Relaxed crystal structures

Mg2MoN3 (C2/m), relaxed in r2SCAN:
{"group": "C2/m", "cell": {"a": 5.239, "b": 9.115, "c": 5.294, "beta": 106.78}, "sites": [["Mo", "4g", 0, 0.1459, 0], ["Mg", "2b", 0, 0.5, 0], ["Mg", "2c", 0, 0, 0.5], ["Mg", "4h", 0, 0.6672, 0.5], ["N", "4i", 0.2489, 0, 0.2513], ["N", "8j", 0.2651, 0.3287, 0.2301]]}

Mg2UN3 (C2/m), relaxed in r2SCAN:
{"group": "C2/m", "cell": {"a": 5.724, "b": 9.916, "c": 5.518, "beta": 109.89}, "sites": [["U", "4g", 0, 0.1665, 0], ["Mg", "2b", 0, 0.5, 0], ["Mg", "2c", 0, 0, 0.5], ["Mg", "4h", 0, 0.6591, 0.5], ["N", "4i", 0.2429, 0, 0.2489], ["N", "8j", 0.2515, 0.3291, 0.238]]}

Mg5W2N7 (P-1), relaxed in r2SCAN:
{"group": "P-1", "cell": {"a": 5.318, "b": 5.28, "c": 5.248, "alpha": 100.48, "beta": 99.13, "gamma": 99.39}, "sites": [["W", "2i", 0.5956, 0.1541, 0.2872], ["Mg", "1a", 0, 0, 0], ["Mg", "2i", 0.1449, 0.2817, 0.5769], ["Mg", "2i", 0.7179, 0.4387, 0.8564], ["N", "1h", 0.5, 0.5, 0.5], ["N", "2i", 0.0955, 0.6545, 0.7844], ["N", "2i", 0.6393, 0.8032, 0.0656], ["N", "2i", 0.2389, 0.9295, 0.3753]]}

Mg5W2N7 (P-1), no spin, relaxed in r2SCAN:
{"group": "P-1", "cell": {"a": 5.305, "b": 5.353, "c": 10.503, "alpha": 99.27, "beta": 98.62, "gamma": 101.17}, "sites": [["W", "2i", 0.5774, 0.1187, 0.1278], ["W", "2i", 0.5604, 0.1918, 0.6435], ["Mg", "1a", 0, 0, 0], ["Mg", "1b", 0, 0, 0.5], ["Mg", "2i", 0.1381, 0.2683, 0.2892], ["Mg", "2i", 0.1296, 0.2864, 0.7862], ["Mg", "2i", 0.7266, 0.4196, 0.4256], ["Mg", "2i", 0.7231, 0.4431, 0.9299], ["N", "2i", 0.4979, 0.5071, 0.2543], ["N", "2i", 0.0968, 0.653, 0.3897], ["N", "2i", 0.1008, 0.6606, 0.8909], ["N", "2i", 0.6472, 0.7875, 0.0346], ["N", "2i", 0.6318, 0.7976, 0.5246], ["N", "2i", 0.2463, 0.9372, 0.185], ["N", "2i", 0.2386, 0.9411, 0.6848]]}

Mg2ReN3 (C2/c), relaxed in r2SCAN:
{"group": "C2/c", "cell": {"a": 5.392, "b": 9.047, "c": 5.074, "beta": 110.05}, "sites": [["Re", "4e", 0, 0.0684, 0.25], ["Mg", "4e", 0, 0.4084, 0.25], ["Mg", "4e", 0, 0.7414, 0.25], ["N", "4d", 0.25, 0.25, 0.5], ["N", "8f", 0.26, 0.5791, 0.5045]]}

Mg2ReN3 (P-1), no spin, relaxed in r2SCAN:
{"group": "P-1", "cell": {"a": 5.132, "b": 5.344, "c": 5.173, "alpha": 101.26, "beta": 99.82, "gamma": 117.99}, "sites": [["Re", "2i", 0.9197, 0.0696, 0.2139], ["Mg", "2i", 0.6003, 0.4269, 0.2595], ["Mg", "2i", 0.2565, 0.7435, 0.2656], ["N", "1g", 0, 0.5, 0.5], ["N", "1d", 0.5, 0, 0], ["N", "2i", 0.7063, 0.8535, 0.507], ["N", "2i", 0.1719, 0.3309, 1.0051]]}

Mg2ReN3 (C2/m), relaxed in r2SCAN:
{"group": "C2/m", "cell": {"a": 5.267, "b": 8.887, "c": 5.338, "beta": 107.89}, "sites": [["Re", "4g", 0, 0.1414, 0], ["Mg", "2b", 0, 0.5, 0], ["Mg", "2c", 0, 0, 0.5], ["Mg", "4h", 0, 0.6674, 0.5], ["N", "4i", 0.2508, 0, 0.2578], ["N", "8j", 0.2597, 0.3264, 0.2255]]}

Mg17Ta8N24 (C2/m), relaxed in PBEsol:
{"group": "C2/m", "cell": {"a": 13.619, "b": 9.314, "c": 10.362, "beta": 128.81}, "sites": [["Ta", "4g", 0, 0.3352, 0], ["Ta", "8j", 0.7495, 0.3343, 0.2531], ["Ta", "4h", 0, 0.1672, 0.5], ["Mg", "4i", 0.9857, 0, 0.1036], ["Mg", "4i", 0.7483, 0, 0.2425], ["Mg", "2d", 0, 0.5, 0.5], ["Mg", "4i", 0.3764, 0, 0.1277], ["Mg", "4i", 0.144, 0, 0.4151], ["Mg", "8j", 0.8626, 0.1795, 0.1273], ["Mg", "8j", 0.6217, 0.163, 0.3738], ["N", "4i", 0.5561, 0, 0.1741], ["N", "4i", 0.3068, 0, 0.429], ["N", "4i", 0.0534, 0, 0.6831], ["N", "4i", 0.8025, 0, 0.924], ["N", "8j", 0.0715, 0.1826, 0.1921], ["N", "8j", 0.8171, 0.1732, 0.4301], ["N", "8j", 0.5687, 0.1714, 0.682], ["N", "8j", 0.3194, 0.1749, 0.9359]]}

Mg21Ta10N30 (Cm), relaxed in r2SCAN:
{"group": "Cm", "cell": {"a": 16.139, "b": 9.296, "c": 8.825, "beta": 105.54}, "sites": [["Ta", "4b", 0, 0.3343, 0], ["Ta", "4b", 0.2022, 0.3385, 0.6107], ["Ta", "4b", 0.3996, 0.3301, 0.2012], ["Ta", "4b", 0.6006, 0.3339, 0.8003], ["Ta", "4b", 0.8006, 0.3301, 0.4072], ["Mg", "2a", 0.1008, 0, 0.1659], ["Mg", "2a", 0.9752, 0, 0.9587], ["Mg", "2a", 0.1999, 0, 0.6017], ["Mg", "2a", 0.4063, 0, 0.2097], ["Mg", "2a", 0.5998, 0, 0.8048], ["Mg", "2a", 0.8, 0, 0.4007], ["Mg", "2a", 0.2303, 0, 0.0917], ["Mg", "2a", 0.4002, 0, 0.7024], ["Mg", "2a", 0.6014, 0, 0.3028], ["Mg", "2a", 0.7964, 0, 0.9058], ["Mg", "2a", -0.0006, 0, 0.5009], ["Mg", "4b", 0.0979, 0.1953, 0.3346], ["Mg", "4b", 0.3024, 0.1657, 0.8951], ["Mg", "4b", 0.4987, 0.1597, 0.509], ["Mg", "4b", 0.7002, 0.1646, 0.1039], ["Mg", "4b", 0.8999, 0.1662, 0.6952], ["N", "2a", 0.9981, 0, 0.252], ["N", "2a", 0.1966, 0, 0.8495], ["N", "2a", 0.3935, 0, 0.4539], ["N", "2a", 0.5945, 0, 0.0526], ["N", "2a", 0.7963, 0, 0.6563], ["N", "2a", 0.0045, 0, 0.7462], ["N", "2a", 0.2053, 0, 0.3456], ["N", "2a", 0.4068, 0, 0.9522], ["N", "2a", 0.6063, 0, 0.5547], ["N", "2a", 0.8078, 0, 0.1542], ["N", "4b", 0.0966, 0.1742, 0.0387], ["N", "4b", 0.2976, 0.1726, 0.6396], ["N", "4b", 0.497, 0.171, 0.2424], ["N", "4b", 0.6979, 0.1733, 0.8427], ["N", "4b", 0.8971, 0.1743, 0.4403], ["N", "4b", 0.9011, 0.1763, 0.9611], ["N", "4b", 0.1027, 0.1753, 0.5678], ["N", "4b", 0.3064, 0.1753, 0.1629], ["N", "4b", 0.5032, 0.1734, 0.7645], ["N", "4b", 0.7041, 0.1715, 0.3661]]}

Mg21Ta10N30 (Cm), relaxed in PBEsol:
{"group": "Cm", "cell": {"a": 16.117, "b": 9.281, "c": 8.806, "beta": 105.48}, "sites": [["Ta", "4b", 0, 0.3345, 0], ["Ta", "4b", 0.2025, 0.338, 0.6101], ["Ta", "4b", 0.3999, 0.3307, 0.201], ["Ta", "4b", 0.6008, 0.3336, 0.8005], ["Ta", "4b", 0.8009, 0.3302, 0.4062], ["Mg", "2a", 0.101, 0, 0.1655], ["Mg", "2a", 0.9752, 0, 0.9583], ["Mg", "2a", 0.2, 0, 0.601], ["Mg", "2a", 0.4063, 0, 0.2091], ["Mg", "2a", 0.5999, 0, 0.8044], ["Mg", "2a", 0.8004, 0, 0.4009], ["Mg", "2a", 0.2305, 0, 0.0912], ["Mg", "2a", 0.4002, 0, 0.7021], ["Mg", "2a", 0.6016, 0, 0.3028], ["Mg", "2a", 0.7964, 0, 0.9053], ["Mg", "2a", 0.9998, 0, 0.5006], ["Mg", "4b", 0.0983, 0.1959, 0.334], ["Mg", "4b", 0.3024, 0.1657, 0.8948], ["Mg", "4b", 0.4989, 0.1597, 0.5087], ["Mg", "4b", 0.7004, 0.1644, 0.1037], ["Mg", "4b", 0.9, 0.1664, 0.695], ["N", "2a", 0.9979, 0, 0.2512], ["N", "2a", 0.1963, 0, 0.8486], ["N", "2a", 0.3936, 0, 0.4533], ["N", "2a", 0.5944, 0, 0.0522], ["N", "2a", 0.7964, 0, 0.6558], ["N", "2a", 0.005, 0, 0.746], ["N", "2a", 0.2057, 0, 0.3458], ["N", "2a", 0.4067, 0, 0.9524], ["N", "2a", 0.6067, 0, 0.5547], ["N", "2a", 0.8079, 0, 0.1542], ["N", "4b", 0.0967, 0.1748, 0.0386], ["N", "4b", 0.2977, 0.1726, 0.6395], ["N", "4b", 0.497, 0.1708, 0.242], ["N", "4b", 0.6979, 0.1733, 0.8428], ["N", "4b", 0.8974, 0.1741, 0.4401], ["N", "4b", 0.9011, 0.1765, 0.9608], ["N", "4b", 0.103, 0.1755, 0.5675], ["N", "4b", 0.3066, 0.1754, 0.163], ["N", "4b", 0.5033, 0.1733, 0.7641], ["N", "4b", 0.7045, 0.1711, 0.366]]}

Mg21Ta10N30 (P1), relaxed in r2SCAN:
{"group": "P1", "cell": {"a": 5.395, "b": 6.868, "c": 17.659, "alpha": 87.67, "beta": 96.43, "gamma": 83.07}, "sites": [["Ta", "1a", 0.887, 0.71, 0.016], ["Ta", "1a", 0.1123, 0.2878, 0.9859], ["Ta", "1a", 0.7634, 0.8019, 0.1791], ["Ta", "1a", 0.2434, 0.1906, 0.8246], ["Ta", "1a", 0.5359, 0.2235, 0.2109], ["Ta", "1a", 0.4671, 0.7701, 0.7892], ["Ta", "1a", 0.4076, 0.3209, 0.3727], ["Ta", "1a", 0.5911, 0.6552, 0.6259], ["Ta", "1a", 0.1757, 0.7439, 0.4055], ["Ta", "1a", 0.8113, 0.2338, 0.5999], ["Mg", "1a", 0.6568, 0.1167, 0.0425], ["Mg", "1a", 0.3374, 0.8492, 0.9483], ["Mg", "1a", 0.4407, 0.5319, 0.0765], ["Mg", "1a", 0.5679, 0.4373, 0.9146], ["Mg", "1a", 0.2167, 0.9508, 0.1084], ["Mg", "1a", 0.7956, 0.0143, 0.8822], ["Mg", "1a", 0.9831, 0.3663, 0.1428], ["Mg", "1a", 0.0105, 0.6011, 0.8485], ["Mg", "1a", 0.3051, 0.6322, 0.2363], ["Mg", "1a", 0.6886, 0.335, 0.7566], ["Mg", "1a", 0.0888, 0.047, 0.2701], ["Mg", "1a", 0.9233, 0.916, 0.7209], ["Mg", "1a", 0.8622, 0.4678, 0.3024], ["Mg", "1a", 0.1373, 0.5013, 0.689], ["Mg", "1a", 0.6289, 0.8805, 0.3354], ["Mg", "1a", 0.3657, 0.0814, 0.6575], ["Mg", "1a", 0.9469, 0.1479, 0.4286], ["Mg", "1a", 0.0463, 0.8123, 0.562], ["Mg", "1a", 0.7339, 0.5612, 0.4637], ["Mg", "1a", 0.2572, 0.4038, 0.5284], ["Mg", "1a", 0.5307, -0.0262, 0.4917], ["N", "1a", -0.0033, -0.0236, -0.0048], ["N", "1a", 0.7913, 0.403, 0.0233], ["N", "1a", 0.2057, 0.5573, 0.9662], ["N", "1a", 0.5699, 0.8111, 0.0601], ["N", "1a", 0.4282, 0.1529, 0.9282], ["N", "1a", 0.3167, 0.241, 0.0892], ["N", "1a", 0.6712, 0.7252, 0.8953], ["N", "1a", 0.0733, 0.6687, 0.1216], ["N", "1a", 0.9233, 0.2947, 0.8662], ["N", "1a", 0.8526, 0.0734, 0.16], ["N", "1a", 0.1457, 0.8887, 0.8296], ["N", "1a", 0.6432, 0.4921, 0.189], ["N", "1a", 0.3486, 0.4605, 0.8012], ["N", "1a", 0.4393, 0.9192, 0.2171], ["N", "1a", 0.5593, 0.0428, 0.7721], ["N", "1a", 0.2167, 0.3262, 0.2545], ["N", "1a", 0.7797, 0.6366, 0.7335], ["N", "1a", 0.9664, 0.7565, 0.2829], ["N", "1a", 0.0201, 0.2084, 0.7], ["N", "1a", 0.7208, 0.1849, 0.3154], ["N", "1a", 0.2776, 0.7829, 0.6735], ["N", "1a", 0.5007, 0.5877, 0.3537], ["N", "1a", 0.4925, 0.3778, 0.6357], ["N", "1a", 0.2898, 0.008, 0.3835], ["N", "1a", 0.71, 0.958, 0.6062], ["N", "1a", 0.0833, 0.4358, 0.4119], ["N", "1a", 0.9112, 0.5285, 0.5788], ["N", "1a", 0.8615, 0.8447, 0.444], ["N", "1a", 0.6081, 0.2679, 0.477], ["N", "1a", 0.3814, 0.6998, 0.5113]]}

Mg21Ta10N30 (P-1), relaxed in r2SCAN:
{"group": "P-1", "cell": {"a": 5.394, "b": 6.897, "c": 17.6, "alpha": 87.67, "beta": 96.57, "gamma": 82.88}, "sites": [["Ta", "2i", 0.8619, 0.6948, 0.0182], ["Ta", "2i", 0.769, 0.8173, 0.1826], ["Ta", "2i", 0.5347, 0.2394, 0.213], ["Ta", "2i", 0.4112, 0.3405, 0.3752], ["Ta", "2i", 0.167, 0.7607, 0.407], ["Mg", "2i", 0.6574, 0.1368, 0.0483], ["Mg", "2i", 0.4257, 0.5531, 0.0833], ["Mg", "2i", 0.2167, 0.9693, 0.1131], ["Mg", "2i", 0.9863, 0.3806, 0.1466], ["Mg", "2i", 0.31, 0.6512, 0.2403], ["Mg", "2i", 0.0897, 0.0656, 0.2746], ["Mg", "2i", 0.863, 0.4834, 0.3063], ["Mg", "2i", 0.6261, 0.9006, 0.3402], ["Mg", "2i", 0.9535, 0.1623, 0.4335], ["Mg", "2i", 0.7351, 0.5826, 0.4672], ["Mg", "1f", 0.5, 0, 0.5], ["N", "2i", 0.7911, 0.4225, 0.0289], ["N", "2i", 0.5701, 0.8312, 0.0647], ["N", "2i", 0.3191, 0.2579, 0.0951], ["N", "2i", 0.0738, 0.6902, 0.1251], ["N", "2i", 0.8561, 0.0899, 0.1637], ["N", "2i", 0.645, 0.5098, 0.1934], ["N", "2i", 0.4434, 0.9367, 0.2217], ["N", "2i", 0.2187, 0.3441, 0.2595], ["N", "2i", 0.9716, 0.7735, 0.2882], ["N", "2i", 0.7214, 0.2024, 0.3197], ["N", "2i", 0.5054, 0.6034, 0.3578], ["N", "2i", 0.2896, 0.0222, 0.3877], ["N", "2i", 0.0876, 0.4544, 0.4157], ["N", "2i", 0.8613, 0.8595, 0.448], ["N", "2i", 0.6148, 0.2866, 0.4825]]}
